Relaxed structures from a DFT study of H at the coincidence interface of Ir(111) with TiN(001)

They can include metastable forms and reference structures, such as a clean host or a free molecule. Learned potentials proposed many of the starting structures, and made any amorphous part.

A periodic cell (HIr95N44Ti44), relaxed in r2SCAN with the first 38 atoms held:
184
Lattice="-2.7187 9.4178 0 -10.8748 0 0 0.2571 1.3973 22.3014" pbc="T T T"
N -5.937 3.401 18.472
N -7.629 5.966 18.516
N -6.96 10.257 18.512
N -11.836 6.86 18.606
N -2.69 9.404 18.612
N -8.371 1.734 18.723
N -9.361 8.602 18.7
Ti -6.284 1.342 18.767
Ti -10.405 1.964 18.813
N -1.811 2.458 18.809
Ti -3.92 2.897 18.772
Ti -7.946 3.894 18.773
N -10.057 4.355 18.791
Ti -1.383 4.905 18.84
N -3.48 5.051 18.765
Ti -5.589 5.459 18.767
Ti -9.641 6.406 18.839
Ti -3.129 7.415 18.84
N -5.197 7.61 18.753
Ti -7.311 8.134 18.844
Ti -11.398 8.884 18.81
Ti -4.929 9.83 18.854
Ir -3.888 4.589 20.838
Ir -7.953 2.192 20.867
Ir -2.466 2.212 20.887
Ir -9.377 4.56 20.905
Ir -5.247 6.966 20.889
Ir -9.305 9.245 20.907
Ir -5.199 2.216 21.119
Ir -6.604 4.586 21.119
Ir -7.972 6.931 21.127
Ir -6.56 9.273 21.144
Ir -10.712 6.916 21.18
Ir -2.5 6.92 21.243
Ir -12.048 9.262 21.243
Ir -3.856 9.263 21.194
Ir -10.679 2.202 21.27
Ir -1.155 4.558 21.277
Ir -8.269 2.356 0.949
Ir -9.619 9.417 0.936
Ir -5.509 2.386 0.983
Ir -2.812 2.365 1.047
Ir -9.618 4.716 1.041
Ir -6.868 4.728 0.996
Ir -4.176 4.731 1.026
Ir -8.25 7.074 1.014
Ir -5.516 7.098 1.044
Ir -6.869 9.466 1.006
Ir -10.939 2.378 1.13
Ir -10.955 7.096 1.093
Ir -2.787 7.063 1.138
Ir -4.159 9.431 1.095
Ir -12.307 9.451 1.11
Ir -1.428 4.714 1.15
Ir -6.887 1.585 3.204
Ir -4.187 1.587 3.238
Ir -8.233 3.939 3.218
Ir -5.546 3.934 3.23
Ir -6.892 6.299 3.217
Ir -8.251 8.657 3.208
Ir -9.573 1.598 3.308
Ir -1.443 1.583 3.269
Ir -10.927 3.947 3.316
Ir -2.816 3.929 3.273
Ir -12.294 6.306 3.314
Ir -9.588 6.304 3.27
Ir -4.188 6.285 3.262
Ir -10.94 8.664 3.28
Ir -5.544 8.651 3.256
Ir -2.79 8.651 3.283
Ir -2.809 0.802 5.439
Ir -2.8 5.506 5.447
Ir -4.162 7.862 5.437
Ir -10.938 0.816 5.487
Ir -8.233 0.813 5.542
Ir -5.56 0.818 5.469
Ir -9.578 3.161 5.542
Ir -6.901 3.155 5.481
Ir -4.187 3.157 5.452
Ir -1.434 3.161 5.468
Ir -10.938 5.52 5.537
Ir -8.254 5.505 5.498
Ir -5.552 5.513 5.457
Ir -12.3 7.879 5.507
Ir -9.606 7.873 5.521
Ir -6.918 7.874 5.46
Ir -2.812 2.371 7.611
Ir -4.172 4.73 7.616
Ir -5.539 7.104 7.611
Ir -2.808 7.083 7.637
Ir -4.153 9.432 7.628
Ir -6.909 9.465 7.622
Ir -10.944 2.369 7.704
Ir -5.552 2.39 7.691
Ir -6.898 4.719 7.693
Ir -1.449 4.732 7.652
Ir -8.258 7.067 7.717
Ir -12.32 9.462 7.739
Ir -9.571 4.714 7.836
Ir -10.953 7.1 7.808
Ir -9.628 9.447 7.8
Ir -8.248 2.362 7.902
Ir -4.159 1.573 9.842
Ir -1.509 1.606 9.803
Ir -2.792 3.928 9.834
Ir -5.493 3.959 9.85
Ir -4.196 6.3 9.825
Ir -5.56 8.634 9.813
Ir -2.857 8.621 9.849
Ir -11.035 3.925 9.865
Ir -6.859 6.297 9.871
Ir -1.543 6.266 9.87
Ir -8.227 8.641 9.909
Ir -11.037 8.68 10.142
Ir -6.823 1.555 10.162
Ir -8.283 3.893 10.211
Ir -9.642 6.283 10.249
H 0.011 0.847 10.372
Ti -1.716 2.662 12.142
Ti -3.424 5.129 12.107
Ti -5.131 7.567 12.11
Ti -10.168 4.236 12.247
N -6.319 1.28 12.314
Ti -8.48 1.708 12.326
Ti -5.842 3.329 12.258
N -8.043 3.849 12.34
Ti -7.619 5.985 12.286
Ti -11.906 6.876 12.276
Ti -9.365 8.583 12.258
N -11.477 8.986 12.286
Ti -6.785 10.094 12.258
N -9.745 6.399 12.363
Ti -2.796 9.47 12.406
N -10.499 2.123 12.499
N -3.794 3.001 12.546
N -7.223 8.057 12.517
N -4.792 9.798 12.538
N -1.367 4.701 12.589
N -5.507 5.531 12.557
N -3.085 7.23 12.576
Ti -6.284 1.269 14.427
N -8.393 1.701 14.426
N -5.917 3.396 14.423
Ti -8.053 3.852 14.441
N -7.646 5.958 14.44
N -9.38 8.548 14.428
N -6.902 10.247 14.432
Ti -10.539 2.144 14.537
Ti -3.754 2.951 14.464
N -10.128 4.275 14.506
Ti -1.346 4.732 14.522
Ti -5.517 5.506 14.467
Ti -9.758 6.402 14.451
N -11.853 6.841 14.467
Ti -3.088 7.28 14.509
Ti -7.27 8.097 14.465
Ti -11.474 8.961 14.474
N -2.707 9.399 14.48
Ti -4.81 9.823 14.512
N -1.719 2.547 14.564
N -3.439 5.109 14.586
N -5.166 7.67 14.557
Ti -5.922 3.377 16.538
N -6.304 1.272 16.564
Ti -8.389 1.696 16.556
N -3.815 2.975 16.631
N -8.034 3.834 16.571
N -5.535 5.546 16.631
Ti -7.663 6.02 16.575
N -9.742 6.423 16.599
Ti -11.817 6.871 16.611
N -7.277 8.11 16.63
Ti -9.373 8.586 16.561
N -11.462 8.985 16.609
Ti -2.717 9.413 16.6
Ti -6.905 10.2 16.575
N -10.5 2.142 16.689
Ti -1.72 2.56 16.742
Ti -10.13 4.249 16.679
N -1.342 4.681 16.717
Ti -3.442 5.125 16.691
N -3.089 7.25 16.683
Ti -5.185 7.661 16.661
N -4.819 9.809 16.672

A periodic cell (HIr96N44Ti44), relaxed in r2SCAN with the first 38 atoms held:
185
Lattice="-2.7187 9.4178 0 -10.8748 0 0 0.2571 1.3973 22.3014" pbc="T T T"
N -5.937 3.401 18.472
N -7.629 5.966 18.516
N -6.96 10.257 18.512
N -11.836 6.86 18.606
N -2.69 9.404 18.612
N -8.371 1.734 18.723
N -9.361 8.602 18.7
Ti -6.284 1.342 18.767
Ti -10.405 1.964 18.813
N -1.811 2.458 18.809
Ti -3.92 2.897 18.772
Ti -7.946 3.894 18.773
N -10.057 4.355 18.791
Ti -1.383 4.905 18.84
N -3.48 5.051 18.765
Ti -5.589 5.459 18.767
Ti -9.641 6.406 18.839
Ti -3.129 7.415 18.84
N -5.197 7.61 18.753
Ti -7.311 8.134 18.844
Ti -11.398 8.884 18.81
Ti -4.929 9.83 18.854
Ir -3.888 4.589 20.838
Ir -7.953 2.192 20.867
Ir -2.466 2.212 20.887
Ir -9.377 4.56 20.905
Ir -5.247 6.966 20.889
Ir -9.305 9.245 20.907
Ir -5.199 2.216 21.119
Ir -6.604 4.586 21.119
Ir -7.972 6.931 21.127
Ir -6.56 9.273 21.144
Ir -10.712 6.916 21.18
Ir -2.5 6.92 21.243
Ir -12.048 9.262 21.243
Ir -3.856 9.263 21.194
Ir -10.679 2.202 21.27
Ir -1.155 4.558 21.277
Ir -8.273 2.348 0.945
Ir -9.624 9.408 0.929
Ir -5.515 2.378 0.981
Ir -2.817 2.355 1.036
Ir -9.621 4.705 1.034
Ir -6.873 4.72 0.993
Ir -4.182 4.725 1.008
Ir -8.255 7.066 1.01
Ir -5.52 7.091 1.04
Ir -6.875 9.459 1.005
Ir -10.945 2.37 1.126
Ir -1.431 4.705 1.14
Ir -10.96 7.087 1.088
Ir -2.791 7.057 1.131
Ir -12.313 9.443 1.109
Ir -4.164 9.424 1.09
Ir -6.892 1.575 3.199
Ir -4.191 1.577 3.23
Ir -8.238 3.927 3.214
Ir -5.542 3.926 3.211
Ir -6.896 6.286 3.209
Ir -8.255 8.645 3.197
Ir -5.549 8.638 3.248
Ir -9.579 1.587 3.293
Ir -1.451 1.572 3.264
Ir -10.934 3.936 3.309
Ir -2.828 3.921 3.257
Ir -12.3 6.285 3.293
Ir -9.593 6.292 3.259
Ir -4.191 6.275 3.255
Ir -10.947 8.649 3.273
Ir -2.794 8.639 3.278
Ir -5.56 0.794 5.449
Ir -2.818 0.788 5.428
Ir -4.188 3.142 5.441
Ir -5.554 5.496 5.442
Ir -2.799 5.495 5.438
Ir -4.168 7.848 5.428
Ir -6.92 7.857 5.447
Ir -8.238 0.793 5.521
Ir -0.076 0.797 5.471
Ir -6.907 3.14 5.468
Ir -1.444 3.149 5.457
Ir -9.587 3.15 5.524
Ir -10.946 5.509 5.527
Ir -8.259 5.492 5.484
Ir -12.308 7.862 5.501
Ir -9.612 7.857 5.496
Ir -2.815 2.351 7.616
Ir -4.178 4.719 7.61
Ir -5.55 7.077 7.607
Ir -2.817 7.06 7.63
Ir -6.909 9.444 7.609
Ir -4.179 9.409 7.612
Ir -10.969 2.362 7.659
Ir -5.547 2.362 7.651
Ir -6.897 4.705 7.663
Ir -1.454 4.712 7.651
Ir -8.264 7.06 7.684
Ir -12.326 9.42 7.707
Ir -8.222 2.361 7.822
Ir -9.578 4.723 7.819
Ir -10.956 7.08 7.803
Ir -9.61 9.418 7.762
Ir -4.17 1.548 9.816
Ir -1.459 1.56 9.844
Ir -5.477 3.889 9.83
Ir -2.803 3.916 9.836
Ir -4.184 6.28 9.814
Ir -5.576 8.626 9.806
Ir -9.672 1.517 9.9
Ir -11.044 3.888 9.871
Ir -1.548 6.249 9.869
Ir -6.895 6.311 9.853
Ir -8.245 8.616 9.896
Ir -2.899 8.622 9.855
Ir -6.852 1.524 10.181
Ir -8.335 3.847 10.221
Ir -11.069 8.62 10.19
Ir -9.671 6.258 10.252
H -6.326 5.005 10.815
Ti -1.727 2.682 12.147
Ti -3.418 5.143 12.109
Ti -5.107 7.583 12.115
Ti -6.791 10.095 12.244
N -6.314 1.291 12.323
Ti -8.47 1.756 12.273
Ti -5.815 3.308 12.325
Ti -10.186 4.263 12.29
Ti -7.639 6.027 12.344
Ti -11.907 6.872 12.298
Ti -9.366 8.58 12.262
N -11.466 8.961 12.333
Ti -2.779 9.553 12.258
N -8.043 3.861 12.368
N -9.735 6.415 12.38
N -7.223 8.067 12.521
N -4.79 9.82 12.542
N -10.549 2.209 12.566
N -3.804 3.006 12.556
N -1.369 4.716 12.601
N -5.475 5.566 12.595
N -3.07 7.232 12.575
N -8.403 1.71 14.449
N -5.915 3.404 14.432
N -9.38 8.556 14.437
N -6.896 10.252 14.435
Ti -6.306 1.262 14.45
Ti -10.525 2.124 14.542
Ti -3.751 2.944 14.484
Ti -8.059 3.858 14.456
N -10.128 4.294 14.527
Ti -1.352 4.743 14.545
Ti -5.504 5.515 14.488
N -7.644 5.972 14.451
Ti -9.761 6.429 14.477
N -11.854 6.849 14.476
Ti -3.08 7.315 14.503
Ti -7.257 8.117 14.478
Ti -11.488 8.975 14.475
N -2.703 9.418 14.469
Ti -4.795 9.836 14.498
N -1.725 2.555 14.584
N -3.435 5.115 14.601
N -5.159 7.689 14.559
Ti -5.925 3.374 16.536
N -6.304 1.274 16.576
Ti -8.39 1.702 16.579
N -3.815 2.977 16.635
N -8.034 3.836 16.583
N -5.533 5.554 16.64
Ti -7.661 6.029 16.573
N -9.741 6.428 16.611
Ti -11.82 6.877 16.613
N -7.276 8.115 16.636
Ti -9.37 8.596 16.568
N -11.465 8.991 16.611
Ti -2.722 9.409 16.624
Ti -6.909 10.2 16.579
N -10.504 2.148 16.701
Ti -1.719 2.563 16.747
Ti -10.129 4.255 16.685
N -1.342 4.684 16.724
Ti -3.443 5.138 16.693
N -3.088 7.259 16.683
Ti -5.18 7.671 16.662
N -4.816 9.813 16.673

A periodic cell (HIr96N44Ti44), relaxed in r2SCAN with the first 38 atoms held:
185
Lattice="-2.7187 9.4178 0 -10.8748 0 0 0.2571 1.3973 22.3014" pbc="T T T"
N -5.937 3.401 18.472
N -7.629 5.966 18.516
N -6.96 10.257 18.512
N -11.836 6.86 18.606
N -2.69 9.404 18.612
N -8.371 1.734 18.723
N -9.361 8.602 18.7
Ti -6.284 1.342 18.767
Ti -10.405 1.964 18.813
N -1.811 2.458 18.809
Ti -3.92 2.897 18.772
Ti -7.946 3.894 18.773
N -10.057 4.355 18.791
Ti -1.383 4.905 18.84
N -3.48 5.051 18.765
Ti -5.589 5.459 18.767
Ti -9.641 6.406 18.839
Ti -3.129 7.415 18.84
N -5.197 7.61 18.753
Ti -7.311 8.134 18.844
Ti -11.398 8.884 18.81
Ti -4.929 9.83 18.854
Ir -3.888 4.589 20.838
Ir -7.953 2.192 20.867
Ir -2.466 2.212 20.887
Ir -9.377 4.56 20.905
Ir -5.247 6.966 20.889
Ir -9.305 9.245 20.907
Ir -5.199 2.216 21.119
Ir -6.604 4.586 21.119
Ir -7.972 6.931 21.127
Ir -6.56 9.273 21.144
Ir -10.712 6.916 21.18
Ir -2.5 6.92 21.243
Ir -12.048 9.262 21.243
Ir -3.856 9.263 21.194
Ir -10.679 2.202 21.27
Ir -1.155 4.558 21.277
Ir -8.267 2.352 0.948
Ir -9.619 9.412 0.931
Ir -5.509 2.382 0.979
Ir -2.813 2.359 1.037
Ir -9.617 4.71 1.034
Ir -6.867 4.726 0.991
Ir -4.177 4.729 1.008
Ir -8.25 7.071 1.011
Ir -5.514 7.096 1.038
Ir -6.869 9.464 1.005
Ir -10.939 2.375 1.125
Ir -1.427 4.71 1.14
Ir -10.955 7.092 1.088
Ir -2.788 7.062 1.129
Ir -12.307 9.447 1.103
Ir -4.158 9.428 1.091
Ir -6.883 1.581 3.2
Ir -4.185 1.584 3.232
Ir -8.23 3.933 3.213
Ir -5.534 3.932 3.209
Ir -6.888 6.292 3.207
Ir -5.543 8.645 3.249
Ir -8.248 8.653 3.198
Ir -9.572 1.593 3.291
Ir -1.444 1.579 3.263
Ir -10.928 3.942 3.307
Ir -2.821 3.927 3.258
Ir -12.293 6.291 3.294
Ir -9.587 6.3 3.258
Ir -4.184 6.281 3.255
Ir -2.788 8.645 3.277
Ir -10.94 8.657 3.272
Ir -2.808 0.799 5.428
Ir -4.179 3.15 5.443
Ir -5.544 5.504 5.439
Ir -2.792 5.506 5.438
Ir -6.909 7.869 5.445
Ir -4.157 7.858 5.428
Ir -10.94 0.806 5.47
Ir -8.226 0.801 5.516
Ir -5.552 0.808 5.459
Ir -6.897 3.147 5.472
Ir -9.574 3.156 5.517
Ir -1.436 3.157 5.457
Ir -10.937 5.523 5.523
Ir -8.243 5.503 5.471
Ir -12.3 7.873 5.495
Ir -9.602 7.865 5.503
Ir -2.802 2.364 7.618
Ir -4.164 4.73 7.608
Ir -5.531 7.092 7.6
Ir -2.803 7.073 7.634
Ir -4.167 9.419 7.611
Ir -6.893 9.459 7.614
Ir -10.955 2.373 7.656
Ir -5.529 2.382 7.673
Ir -6.866 4.714 7.659
Ir -1.446 4.729 7.651
Ir -8.233 7.09 7.675
Ir -12.313 9.437 7.707
Ir -8.203 2.368 7.834
Ir -9.591 4.722 7.751
Ir -10.945 7.1 7.818
Ir -9.593 9.429 7.763
H -8.641 5.298 9.233
Ir -4.149 1.556 9.828
Ir -1.442 1.572 9.835
Ir -5.482 3.935 9.849
Ir -2.798 3.931 9.832
Ir -4.195 6.284 9.82
Ir -5.57 8.624 9.806
Ir -9.662 1.537 9.904
Ir -11.037 3.891 9.876
Ir -6.844 6.295 9.877
Ir -1.545 6.262 9.87
Ir -8.231 8.636 9.903
Ir -2.886 8.637 9.856
Ir -6.835 1.539 10.193
Ir -11.063 8.633 10.192
Ir -8.255 3.839 10.315
Ir -9.704 6.302 10.322
Ti -1.743 2.673 12.132
Ti -3.438 5.127 12.107
Ti -5.125 7.573 12.118
Ti -6.804 10.092 12.25
N -6.327 1.28 12.328
Ti -8.475 1.705 12.296
Ti -5.844 3.331 12.275
Ti -10.204 4.244 12.307
Ti -7.608 5.99 12.303
Ti -11.933 6.874 12.316
Ti -9.362 8.558 12.265
N -11.474 8.957 12.343
Ti -2.796 9.547 12.27
N -8.044 3.846 12.403
N -9.742 6.405 12.412
N -7.227 8.054 12.526
N -4.803 9.818 12.541
N -10.564 2.196 12.573
N -3.813 3.004 12.558
N -1.378 4.705 12.605
N -5.511 5.534 12.564
N -3.082 7.222 12.577
Ti -6.306 1.265 14.445
N -5.921 3.399 14.436
N -9.383 8.552 14.441
N -6.904 10.247 14.434
N -8.409 1.701 14.457
Ti -10.532 2.119 14.548
Ti -3.762 2.94 14.473
Ti -8.058 3.849 14.455
N -10.136 4.285 14.533
Ti -1.362 4.741 14.548
Ti -5.514 5.502 14.48
N -7.645 5.963 14.454
Ti -9.76 6.414 14.466
N -11.861 6.841 14.48
Ti -3.097 7.309 14.506
Ti -7.258 8.109 14.475
Ti -11.493 8.965 14.486
N -2.713 9.411 14.472
Ti -4.805 9.834 14.501
N -1.735 2.549 14.591
N -3.447 5.111 14.596
N -5.167 7.679 14.553
Ti -5.924 3.376 16.542
N -6.306 1.271 16.573
Ti -8.391 1.689 16.581
N -3.819 2.975 16.637
N -8.036 3.834 16.58
N -5.538 5.549 16.635
Ti -7.662 6.029 16.58
N -9.742 6.425 16.609
Ti -11.826 6.881 16.614
N -7.279 8.111 16.635
Ti -9.369 8.587 16.573
N -11.468 8.988 16.616
Ti -2.729 9.408 16.624
Ti -6.914 10.201 16.58
N -10.508 2.146 16.703
Ti -1.724 2.56 16.748
Ti -10.136 4.25 16.689
N -1.346 4.681 16.725
Ti -3.446 5.13 16.693
N -3.092 7.255 16.683
Ti -5.184 7.665 16.663
N -4.821 9.809 16.673

A slab (HIr96N44Ti44), relaxed in r2SCAN with the first 38 atoms held:
185
Lattice="-2.7187 9.4178 0 -10.8748 0 0 0 0 32.82" pbc="T T F"
N -5.937 3.401 12.62
N -4.242 0.839 12.66
N -7.629 5.966 12.664
N -11.836 6.86 12.755
N -9.361 8.602 12.848
N -13.565 9.404 12.761
Ti -6.284 1.342 12.916
N -8.371 1.734 12.872
Ti -3.92 2.897 12.92
Ti -7.946 3.894 12.921
N -10.057 4.355 12.94
N -3.48 5.051 12.913
Ti -5.589 5.459 12.915
N -5.197 7.61 12.901
Ti -2.211 0.412 13.002
Ti -10.405 1.964 12.961
N -1.811 2.458 12.957
Ti -12.258 4.905 12.988
Ti -9.641 6.406 12.987
Ti -3.129 7.415 12.988
Ti -7.311 8.134 12.992
Ti -11.398 8.884 12.959
Ir -7.953 2.192 15.015
Ir -2.466 2.212 15.036
Ir -3.888 4.589 14.987
Ir -5.247 6.966 15.037
Ir -9.377 4.56 15.053
Ir -9.305 9.245 15.056
Ir -5.199 2.216 15.267
Ir -6.604 4.586 15.267
Ir -10.712 6.916 15.329
Ir -7.972 6.931 15.275
Ir -6.56 9.273 15.293
Ir -3.856 9.263 15.343
Ir -10.679 2.202 15.418
Ir -12.03 4.558 15.425
Ir -2.5 6.92 15.391
Ir -12.048 9.262 15.391
N -2.087 0.415 6.53
N -6.296 1.271 6.502
N -10.503 2.131 6.549
N -3.81 2.981 6.518
N -8.035 3.839 6.513
N -5.547 5.547 6.509
N -9.761 6.403 6.524
N -3.079 7.259 6.537
N -7.28 8.116 6.506
N -11.489 8.978 6.527
Ti -5.92 3.411 6.643
N -12.223 4.69 6.553
Ti -4.181 0.846 6.652
Ti -8.406 1.704 6.687
Ti -1.714 2.559 6.712
Ti -10.137 4.264 6.707
Ti -3.439 5.115 6.699
Ti -7.662 5.972 6.651
Ti -11.859 6.831 6.688
Ti -5.175 7.681 6.683
Ti -9.388 8.551 6.672
Ti -13.588 9.408 6.689
N -4.193 0.84 8.61
Ti -6.3 1.263 8.639
N -5.923 3.409 8.592
Ti -8.03 3.842 8.65
Ti -5.545 5.555 8.647
N -7.652 5.978 8.611
N -11.856 6.835 8.649
Ti -7.28 8.116 8.64
N -9.382 8.545 8.644
Ti -2.093 0.407 8.67
N -8.4 1.698 8.658
Ti -10.502 2.128 8.706
N -1.719 2.551 8.704
Ti -3.815 2.979 8.655
N -10.13 4.268 8.693
Ti -12.226 4.691 8.708
N -3.447 5.123 8.682
Ti -9.752 6.414 8.663
Ti -3.083 7.264 8.683
N -5.182 7.692 8.663
Ti -11.484 8.975 8.673
N -13.585 9.402 8.651
Ti -4.189 0.825 10.709
Ti -8.388 1.712 10.732
Ti -5.922 3.411 10.676
Ti -7.657 5.994 10.711
Ti -11.843 6.849 10.745
Ti -9.366 8.563 10.72
Ti -2.725 9.399 10.749
N -2.1 0.4 10.815
N -6.306 1.268 10.757
N -10.501 2.133 10.847
Ti -1.73 2.544 10.841
N -3.815 2.977 10.778
N -8.036 3.838 10.771
Ti -10.124 4.278 10.811
Ti -3.45 5.106 10.776
N -5.542 5.548 10.769
N -9.746 6.418 10.8
N -3.091 7.261 10.819
Ti -5.192 7.666 10.751
N -7.281 8.116 10.782
N -11.47 8.981 10.799
N -12.222 4.69 10.859
Ir -6.645 1.391 17.389
Ir -8.014 3.749 17.401
Ir -5.255 3.78 17.438
Ir -3.897 1.443 17.46
Ir -1.195 1.411 17.539
Ir -2.564 3.76 17.489
Ir -9.366 6.104 17.483
Ir -6.614 6.12 17.451
Ir -3.926 6.13 17.463
Ir -10.704 8.484 17.534
Ir -7.993 8.466 17.471
Ir -5.26 8.494 17.497
Ir -9.338 1.422 17.555
Ir -10.691 3.767 17.575
Ir -12.055 6.107 17.589
Ir -2.541 8.459 17.58
Ir -10.702 0.629 19.729
Ir -7.97 0.632 19.713
Ir -5.267 0.632 19.659
Ir -2.563 0.63 19.709
Ir -9.325 2.985 19.736
Ir -6.625 2.98 19.653
Ir -3.922 2.986 19.696
Ir -1.199 2.981 19.717
Ir -10.687 5.336 19.749
Ir -7.977 5.331 19.666
Ir -5.274 5.334 19.681
Ir -2.569 5.333 19.715
Ir -12.052 7.689 19.743
Ir -9.332 7.691 19.702
Ir -6.627 7.693 19.676
Ir -3.927 7.686 19.716
Ir -10.705 2.204 21.939
Ir -7.976 2.201 21.933
Ir -5.271 2.2 21.922
Ir -2.553 2.198 21.925
Ir -6.623 4.549 21.927
Ir -12.066 4.556 21.941
Ir -9.335 4.554 21.939
Ir -3.915 4.552 21.927
Ir -10.697 6.909 21.948
Ir -7.982 6.901 21.932
Ir -5.274 6.906 21.922
Ir -2.548 6.903 21.938
Ir -12.058 9.269 21.938
Ir -9.338 9.262 21.925
Ir -6.632 9.264 21.923
Ir -3.908 9.259 21.931
Ir -9.342 1.413 24.141
Ir -6.625 1.41 24.136
Ir -3.913 1.41 24.133
Ir -1.194 1.411 24.132
Ir -10.704 3.768 24.139
Ir -7.981 3.768 24.146
Ir -5.271 3.768 24.143
Ir -2.555 3.768 24.138
Ir -12.068 6.123 24.145
Ir -9.338 6.121 24.148
Ir -6.624 6.118 24.14
Ir -3.917 6.122 24.143
Ir -10.701 8.478 24.143
Ir -7.982 8.471 24.136
Ir -5.273 8.471 24.138
Ir -2.555 8.475 24.135
Ir -10.706 0.629 26.305
Ir -7.986 0.629 26.312
Ir -5.272 0.623 26.31
Ir -2.551 0.648 26.305
Ir -9.346 2.979 26.312
Ir -6.633 2.974 26.315
Ir -3.91 2.977 26.308
Ir -1.19 2.981 26.306
Ir -10.707 5.337 26.31
Ir -8.003 5.327 26.317
Ir -5.271 5.295 26.336
Ir -2.535 5.328 26.31
Ir -12.066 7.689 26.306
Ir -9.347 7.693 26.313
Ir -6.661 7.705 26.335
Ir -3.88 7.709 26.332
H -5.272 6.915 27.333

A slab (HIr96N44Ti44), relaxed in r2SCAN with the first 38 atoms held:
185
Lattice="-2.7187 9.4178 0 -10.8748 0 0 0 0 32.82" pbc="T T F"
N -5.937 3.401 12.62
N -4.242 0.839 12.66
N -7.629 5.966 12.664
N -11.836 6.86 12.755
N -9.361 8.602 12.848
N -13.565 9.404 12.761
Ti -6.284 1.342 12.916
N -8.371 1.734 12.872
Ti -3.92 2.897 12.92
Ti -7.946 3.894 12.921
N -10.057 4.355 12.94
N -3.48 5.051 12.913
Ti -5.589 5.459 12.915
N -5.197 7.61 12.901
Ti -2.211 0.412 13.002
Ti -10.405 1.964 12.961
N -1.811 2.458 12.957
Ti -12.258 4.905 12.988
Ti -9.641 6.406 12.987
Ti -3.129 7.415 12.988
Ti -7.311 8.134 12.992
Ti -11.398 8.884 12.959
Ir -7.953 2.192 15.015
Ir -2.466 2.212 15.036
Ir -3.888 4.589 14.987
Ir -5.247 6.966 15.037
Ir -9.377 4.56 15.053
Ir -9.305 9.245 15.056
Ir -5.199 2.216 15.267
Ir -6.604 4.586 15.267
Ir -10.712 6.916 15.329
Ir -7.972 6.931 15.275
Ir -6.56 9.273 15.293
Ir -3.856 9.263 15.343
Ir -10.679 2.202 15.418
Ir -12.03 4.558 15.425
Ir -2.5 6.92 15.391
Ir -12.048 9.262 15.391
N -2.086 0.416 6.53
N -6.295 1.272 6.501
N -10.502 2.133 6.549
N -3.81 2.982 6.518
N -8.034 3.84 6.512
N -5.547 5.548 6.509
N -9.76 6.404 6.523
N -3.079 7.26 6.537
N -7.28 8.118 6.506
N -11.489 8.979 6.527
Ti -5.92 3.412 6.643
N -12.223 4.691 6.553
Ti -4.181 0.847 6.652
Ti -8.406 1.705 6.686
Ti -1.713 2.559 6.711
Ti -10.136 4.265 6.707
Ti -3.439 5.116 6.699
Ti -7.661 5.972 6.65
Ti -11.858 6.832 6.688
Ti -5.175 7.682 6.683
Ti -9.388 8.551 6.671
Ti -13.587 9.409 6.689
N -4.192 0.841 8.61
Ti -6.299 1.264 8.638
N -5.922 3.41 8.592
Ti -8.029 3.843 8.649
Ti -5.544 5.556 8.647
N -7.652 5.979 8.61
N -11.856 6.836 8.649
Ti -7.28 8.117 8.639
N -9.382 8.546 8.644
Ti -2.093 0.408 8.669
N -8.4 1.699 8.658
Ti -10.502 2.129 8.705
N -1.719 2.552 8.704
Ti -3.814 2.98 8.655
N -10.13 4.269 8.693
Ti -12.225 4.692 8.708
N -3.446 5.124 8.681
Ti -9.752 6.415 8.663
Ti -3.083 7.265 8.683
N -5.181 7.693 8.663
Ti -11.484 8.976 8.673
N -13.585 9.403 8.651
Ti -4.189 0.826 10.708
Ti -8.388 1.712 10.732
Ti -5.921 3.412 10.676
Ti -7.657 5.994 10.711
Ti -11.842 6.85 10.745
Ti -9.366 8.564 10.72
Ti -2.724 9.4 10.749
N -2.099 0.401 10.815
N -6.306 1.269 10.756
N -10.5 2.134 10.847
Ti -1.73 2.545 10.841
N -3.814 2.978 10.778
N -8.036 3.839 10.771
Ti -10.124 4.279 10.811
Ti -3.449 5.107 10.776
N -5.542 5.549 10.769
N -9.745 6.418 10.8
N -3.091 7.262 10.819
Ti -5.192 7.667 10.751
N -7.281 8.117 10.782
N -11.469 8.982 10.799
N -12.222 4.69 10.858
Ir -6.644 1.392 17.389
Ir -8.013 3.749 17.401
Ir -5.253 3.78 17.438
Ir -3.896 1.444 17.46
Ir -1.193 1.411 17.538
Ir -2.562 3.761 17.491
Ir -9.366 6.104 17.483
Ir -6.613 6.12 17.452
Ir -3.925 6.13 17.465
Ir -10.703 8.485 17.534
Ir -7.992 8.466 17.47
Ir -5.259 8.494 17.496
Ir -9.337 1.424 17.554
Ir -10.691 3.767 17.575
Ir -12.054 6.107 17.589
Ir -2.54 8.459 17.58
Ir -10.698 0.63 19.729
Ir -7.969 0.633 19.715
Ir -5.267 0.633 19.657
Ir -2.561 0.631 19.709
Ir -9.324 2.985 19.738
Ir -6.624 2.979 19.653
Ir -3.92 2.985 19.696
Ir -1.195 2.98 19.718
Ir -7.976 5.331 19.665
Ir -5.273 5.334 19.68
Ir -2.566 5.333 19.716
Ir -12.049 7.693 19.744
Ir -9.331 7.692 19.701
Ir -6.626 7.694 19.675
Ir -3.925 7.687 19.715
Ir -10.685 5.338 19.75
Ir -10.703 2.206 21.944
Ir -7.973 2.202 21.936
Ir -5.268 2.202 21.922
Ir -2.551 2.199 21.924
Ir -6.62 4.55 21.926
Ir -12.064 4.558 21.943
Ir -9.333 4.555 21.938
Ir -3.912 4.554 21.929
Ir -10.694 6.908 21.948
Ir -7.98 6.901 21.931
Ir -5.272 6.907 21.92
Ir -2.546 6.903 21.936
Ir -12.058 9.267 21.944
Ir -9.334 9.261 21.925
Ir -6.629 9.265 21.922
Ir -3.906 9.26 21.928
Ir -9.339 1.415 24.147
Ir -6.626 1.411 24.138
Ir -3.911 1.411 24.134
Ir -1.187 1.413 24.133
Ir -10.699 3.764 24.144
Ir -7.98 3.762 24.147
Ir -5.269 3.764 24.141
Ir -2.552 3.766 24.138
Ir -12.063 6.124 24.145
Ir -9.337 6.12 24.147
Ir -6.624 6.119 24.134
Ir -3.912 6.122 24.137
Ir -10.7 8.483 24.145
Ir -7.983 8.475 24.132
Ir -5.271 8.476 24.13
Ir -2.546 8.482 24.135
Ir -10.737 0.614 26.339
Ir -5.265 0.619 26.31
Ir -2.55 0.63 26.304
Ir -9.343 3.017 26.348
Ir -6.608 2.985 26.313
Ir -3.911 2.979 26.309
Ir -1.207 2.992 26.304
Ir -10.705 5.336 26.311
Ir -7.98 5.337 26.314
Ir -5.266 5.335 26.309
Ir -2.552 5.338 26.309
Ir -12.066 7.672 26.304
Ir -9.339 7.694 26.314
Ir -6.627 7.682 26.305
Ir -3.912 7.697 26.304
Ir -7.953 0.61 26.35
H -9.337 1.405 27.332
